Relaxed surfaces of CoCu5Hf3 (P-62m)

Miller indices refer to the conventional cell with roughly a = 6.4 Å, c = 4.0 Å. A slab's termination, or an adsorbate's site, needn't be the most stable one. Unless it was free, the lattice is the bulk crystal's, which may come from another functional.

A (0001) slab (4 Co, 20 Cu and 12 Hf atoms, net moment 1.7 μB), relaxed in r2SCAN+rVV10 with the first 18 atoms held:
36
Lattice="6.3636 0 0 -3.1818 5.511 0 0 0 28.1857" pbc="T T F"
Cu 4.848 0 11.267
Cu 0.758 1.313 11.267
Cu 3.182 1.837 11.267
Cu 0 3.674 11.267
Cu -2.424 4.198 11.267
Co 0 0 13.151
Hf 2.552 0 13.151
Hf -1.276 2.21 13.151
Hf 1.906 3.301 13.151
Cu 4.848 0 15.035
Cu 0.758 1.313 15.035
Cu 3.182 1.837 15.035
Cu 0 3.674 15.035
Cu -2.424 4.198 15.035
Co 0 0 16.918
Hf 2.552 0 16.918
Hf -1.276 2.21 16.918
Hf 1.906 3.301 16.918
Cu 3.182 1.837 7.452
Cu 0 3.674 7.452
Cu 4.814 0 7.627
Cu 0.775 1.342 7.627
Cu -2.407 4.169 7.627
Co 0 0 9.377
Hf 2.57 0 9.391
Hf -1.285 2.226 9.391
Hf 1.897 3.286 9.391
Cu 4.869 0 18.84
Cu 0.747 1.294 18.84
Cu 3.182 1.837 18.797
Cu 0 3.674 18.797
Cu -2.434 4.217 18.84
Hf 2.634 0 20.605
Hf -1.317 2.281 20.605
Hf 1.865 3.23 20.605
Co 0 0 20.756

A (11-21) slab (10 Co, 50 Cu and 30 Hf atoms), relaxed in r2SCAN+rVV10 with the first 30 atoms held:
90
Lattice="9.8624 0 0 0 11.0221 0 0 0 25.9962" pbc="T T F"
Co 5.756 0 11.146
Co 0.825 5.511 11.146
Cu 8.173 0 11.204
Cu 3.242 5.511 11.204
Cu 2.264 1.837 12.362
Cu 7.195 3.674 12.362
Cu 7.195 7.348 12.362
Cu 2.264 9.185 12.362
Hf 9.458 2.21 12.602
Hf 4.527 3.301 12.602
Hf 4.527 7.721 12.602
Hf 9.458 8.812 12.602
Cu 6.706 1.313 12.941
Cu 1.775 4.198 12.941
Cu 1.775 6.824 12.941
Cu 6.706 9.709 12.941
Hf 4.11 0 13.096
Hf 9.041 5.511 13.096
Cu 1.189 0 13.635
Co 8.635 0 13.577
Co 3.703 5.511 13.577
Cu 6.12 5.511 13.635
Cu 5.142 1.837 14.793
Cu 0.211 3.674 14.793
Cu 0.211 7.348 14.793
Cu 5.142 9.185 14.793
Hf 2.474 2.21 15.033
Hf 7.405 3.301 15.033
Hf 7.405 7.721 15.033
Hf 2.474 8.812 15.033
Cu 6.49 1.828 7.517
Cu 1.559 3.683 7.517
Cu 1.559 7.339 7.517
Cu 6.49 9.194 7.517
Hf 3.756 2.082 7.907
Hf 8.687 3.429 7.907
Hf 8.687 7.593 7.907
Hf 3.756 8.94 7.907
Cu 0.907 1.319 8.099
Cu 5.838 4.192 8.099
Cu 5.838 6.83 8.099
Cu 0.907 9.703 8.099
Hf 8.263 0 8.42
Hf 3.331 5.511 8.42
Co 2.796 0 8.679
Co 7.727 5.511 8.679
Cu 5.332 0 8.756
Cu 0.401 5.511 8.756
Cu 9.235 1.874 9.951
Cu 4.303 3.637 9.951
Cu 4.303 7.385 9.951
Cu 9.235 9.148 9.951
Hf 6.57 2.223 10.131
Hf 1.638 3.288 10.131
Hf 1.638 7.734 10.131
Hf 6.57 8.799 10.131
Cu 3.804 1.283 10.508
Cu 8.735 4.228 10.508
Cu 8.735 6.794 10.508
Cu 3.804 9.739 10.508
Hf 1.218 0 10.7
Hf 6.149 5.511 10.7
Cu 9.539 1.336 15.372
Cu 4.608 4.175 15.372
Cu 4.608 6.847 15.372
Cu 9.539 9.686 15.372
Hf 7.014 0 15.523
Hf 2.082 5.511 15.523
Co 1.614 0 15.992
Co 6.546 5.511 15.992
Cu 4.085 0 16.091
Cu 9.016 5.511 16.091
Cu 7.993 1.893 17.341
Cu 3.062 3.618 17.341
Cu 3.062 7.404 17.341
Cu 7.993 9.129 17.341
Hf 5.329 2.223 17.351
Hf 0.398 3.288 17.351
Hf 0.398 7.734 17.351
Hf 5.329 8.799 17.351
Hf 9.783 0 17.729
Cu 2.526 1.316 17.718
Cu 7.458 4.195 17.718
Hf 4.852 5.511 17.729
Cu 7.458 6.827 17.718
Cu 2.526 9.706 17.718
Cu 6.803 0 18.228
Cu 1.872 5.511 18.228
Co 4.442 0 18.534
Co 9.373 5.511 18.534

A (20-21) slab (6 Co, 30 Cu and 18 Hf atoms, net moment 0.2 μB), relaxed in r2SCAN+rVV10 with the first 18 atoms held:
54
Lattice="6.3636 0 0 3.1818 9.335 0 0 0 27.6728" pbc="T T F"
Hf 5.088 1.736 11.948
Cu 3.182 8.686 12.018
Cu 7.121 3.786 12.336
Hf 2.552 6.082 12.388
Co 6.364 6.082 12.388
Cu 7.121 8.377 12.441
Hf 1.906 1.092 12.829
Cu 3.182 3.477 12.759
Cu 4.848 7.602 13.5
Cu 6.364 2.392 14.242
Hf 5.088 4.777 14.172
Cu 7.121 6.827 14.56
Co 6.364 9.122 14.613
Hf 8.916 9.122 14.613
Cu 3.94 2.083 14.665
Cu 3.182 6.517 14.983
Hf 1.906 4.133 15.053
Cu 1.666 1.308 15.725
Cu 3.198 2.688 7.536
Hf 1.91 5.036 7.789
Co 9.371 9.273 7.786
Cu 0.806 2.3 8.035
Hf 2.565 0.071 8.116
Cu 3.951 7.079 8.051
Cu 6.374 6.798 8.175
Hf 5.132 4.361 8.523
Cu 4.84 1.514 9.017
Hf 8.251 7.977 9.741
Cu 3.226 5.607 9.88
Cu 0.741 0.678 10.043
Hf 2.562 2.995 10.112
Co 6.378 3.031 10.154
Cu 7.145 5.355 10.212
Cu 3.2 0.435 10.565
Hf 5.122 7.387 10.59
Cu 4.884 4.54 11.312
Cu 6.383 5.422 16.45
Hf 5.111 7.801 16.396
Cu 3.947 0.495 16.793
Co 3.195 2.824 16.834
Hf 5.735 2.848 16.885
Cu 3.94 5.159 16.921
Cu 6.388 0.224 17.144
Hf 8.24 7.193 17.294
Cu 1.66 4.336 17.98
Hf 1.921 1.532 18.481
Cu 6.249 8.485 18.811
Hf 5.771 5.842 18.927
Cu 3.988 3.525 18.956
Cu 3.884 8.124 19.032
Hf 5.057 0.814 19.237
Co 3.149 5.819 19.161
Cu 6.361 3.195 19.457
Cu 8.028 7.451 19.978

A (10-11) slab (8 Co, 40 Cu and 24 Hf atoms, net moment 2.2 μB), relaxed in r2SCAN+rVV10 with the first 26 atoms held:
72
Lattice="6.3636 0 0 0 13.3513 0 0 0 27.4404" pbc="T T F"
Cu 3.94 6.655 11.659
Cu 0.758 13.331 11.659
Cu 0 6.222 11.955
Cu 3.182 12.898 11.955
Co 0 2.126 12.473
Hf 2.552 2.126 12.473
Co 3.182 8.802 12.473
Hf 5.734 8.802 12.473
Cu 3.182 4.706 12.991
Cu 0 11.381 12.991
Cu 0.758 4.273 13.287
Cu 3.94 10.948 13.287
Hf 5.088 0.302 13.72
Hf 1.906 6.977 13.72
Cu 4.848 3.189 14.028
Cu 1.666 9.865 14.028
Hf 5.088 6.077 14.336
Hf 1.906 12.752 14.336
Cu 0.758 2.105 14.769
Cu 3.94 8.781 14.769
Cu 3.182 1.673 15.065
Cu 0 8.348 15.065
Co 0 4.252 15.583
Hf 2.552 4.252 15.583
Co 3.182 10.928 15.583
Hf 5.734 10.928 15.583
Hf 1.819 2.679 7.916
Cu 1.61 5.592 7.992
Cu 4.896 12.357 7.984
Hf 5.046 1.817 8.31
Hf 1.956 8.469 8.422
Cu 3.825 4.493 8.587
Cu 6.218 4.143 8.718
Cu 0.866 11.23 8.67
Cu 3.321 10.731 8.772
Co 0.181 0.135 9.158
Co 3.17 6.655 9.353
Hf 5.697 6.682 9.393
Hf 2.655 13.318 9.383
Cu 6.271 9.28 9.79
Cu 3.224 2.559 10.005
Cu 0.771 2.201 10.22
Cu 3.95 8.813 10.2
Hf 1.853 4.849 10.603
Hf 5.141 11.58 10.608
Cu 4.917 1.018 10.918
Cu 1.629 7.754 10.946
Hf 5.116 3.98 11.227
Hf 1.931 10.61 11.153
Cu 6.356 0.174 16.057
Cu 3.161 6.84 16.069
Cu 0.738 6.405 16.406
Cu 3.925 13.09 16.467
Hf 1.924 9.117 16.848
Hf 5.111 2.458 16.888
Cu 4.796 5.318 17.117
Cu 1.631 11.974 17.138
Hf 1.922 1.546 17.367
Hf 5.058 8.212 17.383
Cu 3.974 10.947 17.848
Cu 0.771 4.25 17.858
Cu 3.088 3.787 18.282
Cu 6.358 10.439 18.256
Hf 2.494 6.372 18.549
Hf 5.769 13.044 18.477
Co 6.26 6.422 18.719
Co 2.966 13.023 18.84
Cu 0.208 2.193 19.241
Cu 3.252 9.021 19.183
Cu 4.098 1.79 19.255
Cu 0.852 8.462 19.301
Hf 5.192 4.484 19.597

A (10-11) slab (8 Co, 40 Cu and 24 Hf atoms), relaxed in r2SCAN+rVV10 with the first 28 atoms held:
72
Lattice="6.3636 0 0 0 13.3513 0 0 0 27.0074" pbc="T T F"
Hf 5.088 3.951 11.226
Hf 1.906 10.626 11.226
Cu 3.94 6.655 11.659
Cu 0.758 13.331 11.659
Cu 0 6.222 11.955
Cu 3.182 12.898 11.955
Co 0 2.126 12.473
Hf 2.552 2.126 12.473
Co 3.182 8.802 12.473
Hf 5.734 8.802 12.473
Cu 3.182 4.706 12.991
Cu 0 11.381 12.991
Cu 0.758 4.273 13.287
Cu 3.94 10.948 13.287
Hf 5.088 0.302 13.72
Hf 1.906 6.977 13.72
Cu 4.848 3.189 14.028
Cu 1.666 9.865 14.028
Hf 5.088 6.077 14.336
Hf 1.906 12.752 14.336
Cu 0.758 2.105 14.769
Cu 3.94 8.781 14.769
Cu 3.182 1.673 15.065
Cu 0 8.348 15.065
Co 0 4.252 15.583
Hf 2.552 4.252 15.583
Co 3.182 10.928 15.583
Hf 5.734 10.928 15.583
Hf 1.591 2.178 7.842
Hf 4.772 8.854 7.842
Cu 1.675 5.587 8
Cu 4.857 12.263 8
Hf 4.883 1.819 8.289
Hf 1.702 8.495 8.289
Cu 3.886 4.55 8.639
Cu 0.704 11.226 8.639
Cu 6.315 4.039 8.689
Cu 3.133 10.714 8.689
Co 0.194 0.259 8.978
Co 3.376 6.934 8.978
Hf 5.814 6.559 9.395
Hf 2.632 13.235 9.395
Cu 3.116 2.594 9.944
Cu 6.298 9.27 9.944
Cu 0.725 2.214 10.266
Cu 3.907 8.89 10.266
Hf 1.927 4.912 10.577
Hf 5.109 11.588 10.577
Cu 4.9 1.017 10.864
Cu 1.718 7.692 10.864
Cu 0.001 0.158 16.034
Cu 3.183 6.833 16.034
Cu 0.754 6.407 16.433
Cu 3.936 13.083 16.433
Hf 5.116 2.434 16.803
Hf 1.934 9.109 16.803
Cu 4.798 5.288 17.121
Cu 1.616 11.964 17.121
Hf 1.908 1.505 17.39
Hf 5.09 8.181 17.39
Cu 0.817 4.264 17.841
Cu 3.999 10.939 17.841
Cu 3.207 3.733 18.265
Cu 0.025 10.409 18.265
Hf 2.583 6.354 18.441
Hf 5.764 13.03 18.441
Co 6.061 6.207 18.89
Co 2.879 12.882 18.89
Cu 0.046 2.349 19.146
Cu 3.227 9.025 19.146
Cu 4.047 1.637 19.166
Cu 0.865 8.313 19.166
